Relaxed point defects in CuBiAg5V5Te24Cs12 (F222)

Each is one defect in a periodic cell, named by the atoms that it adds and removes. Nearby atoms may have rearranged, and its site needn't be the most stable one. Unless it was free, the lattice is the bulk crystal's, which may come from another functional.

One Ag vacancy (Ag9Bi2Cs24Cu2Te48V10, net moment 1 μB), relaxed in r2SCAN+rVV10:
95
Lattice="-12.7121 0 0 -28.6023 0 12.9376 3.178 22.5097 0" pbc="T T T"
Cu -6.357 0.042 0.003
Bi -2.932 0.043 0.009
Ag -9.527 7.474 0.012
V -9.532 15.018 0.004
V -3.176 15.008 0.002
Ag -6.349 15.066 0.007
Ag -0.002 15.066 -0.001
Cu -9.526 22.471 0.003
Te -14.091 6.033 1.501
Te -7.706 6.021 1.506
Te -11.309 8.968 1.504
Te -4.942 8.988 1.477
Te -4.587 13.537 1.484
Te -10.947 13.551 1.488
Te -8.166 16.499 1.522
Te -1.822 16.492 1.523
Te -7.898 1.405 1.66
Cs -4.621 3.708 1.698
Cs -10.938 3.842 1.682
Cs -14.302 11.249 1.717
Cs -7.957 11.25 1.724
Cs -11.318 18.709 1.684
Cs -4.848 18.843 1.658
Te -8.145 20.845 1.685
Te -1.631 21.183 1.658
Te -13.996 1.587 1.769
Cs -12.727 7.448 4.75
Cs -18.991 7.475 4.722
Cs -9.53 14.971 4.743
Cs -22.355 0.009 4.774
Cs -15.824 0.089 4.835
Cs -15.92 14.987 4.758
Te -18.891 2.243 4.942
Te -9.761 20.182 4.943
Te -12.618 2.475 4.979
Te -22.389 5.272 4.993
Te -22.046 9.737 4.969
Te -15.69 9.762 4.967
Te -19.257 12.688 4.973
Te -12.91 12.713 4.974
Te -12.545 17.229 5.001
Te -18.876 17.322 4.975
Te -16.09 20.27 4.956
Te -15.974 5.064 5.065
Ag -20.658 3.71 6.46
V -23.79 3.765 6.454
V -17.526 3.769 6.471
Ag -23.836 11.22 6.455
V -20.659 11.214 6.469
Ag -17.485 11.208 6.484
V -14.305 11.236 6.47
V -23.836 18.695 6.473
Ag -20.655 18.793 6.494
V -17.479 18.786 6.473
Ag -14.304 18.788 6.453
Te -28.692 2.487 7.946
Te -25.351 5.051 7.86
Te -18.933 5.271 7.934
Te -22.412 17.23 7.944
Te -22.421 2.245 7.985
Te -19.279 9.728 7.966
Te -25.626 9.762 7.968
Te -28.419 12.703 7.972
Te -22.054 12.694 7.963
Te -16.086 17.316 7.968
Te -25.2 20.182 8.003
Te -18.866 20.273 7.989
Cs -25.493 0.095 8.107
Cs -18.958 0.018 8.164
Cs -28.594 7.449 8.183
Cs -22.336 7.47 8.208
Cs -25.424 14.973 8.204
Cs -19.051 14.985 8.179
Te -27.314 1.597 11.178
Cs -36.689 3.707 11.232
Cs -30.376 3.84 11.245
Cs -33.357 11.249 11.209
Cs -27.002 11.252 11.224
Te -33.419 1.405 11.282
Cs -23.638 18.71 11.26
Cs -30.104 18.841 11.285
Te -26.81 20.853 11.256
Te -33.325 21.184 11.281
Te -33.604 6.024 11.422
Te -27.222 6.035 11.426
Te -29.999 8.975 11.432
Te -33.134 16.495 11.421
Te -26.787 16.5 11.424
Te -36.369 8.99 11.455
Te -30.366 13.543 11.452
Te -24.009 13.55 11.457
Bi -38.381 0.041 12.932
V -34.956 7.515 12.934
Ag -31.784 7.477 12.917
V -28.6 7.51 12.934
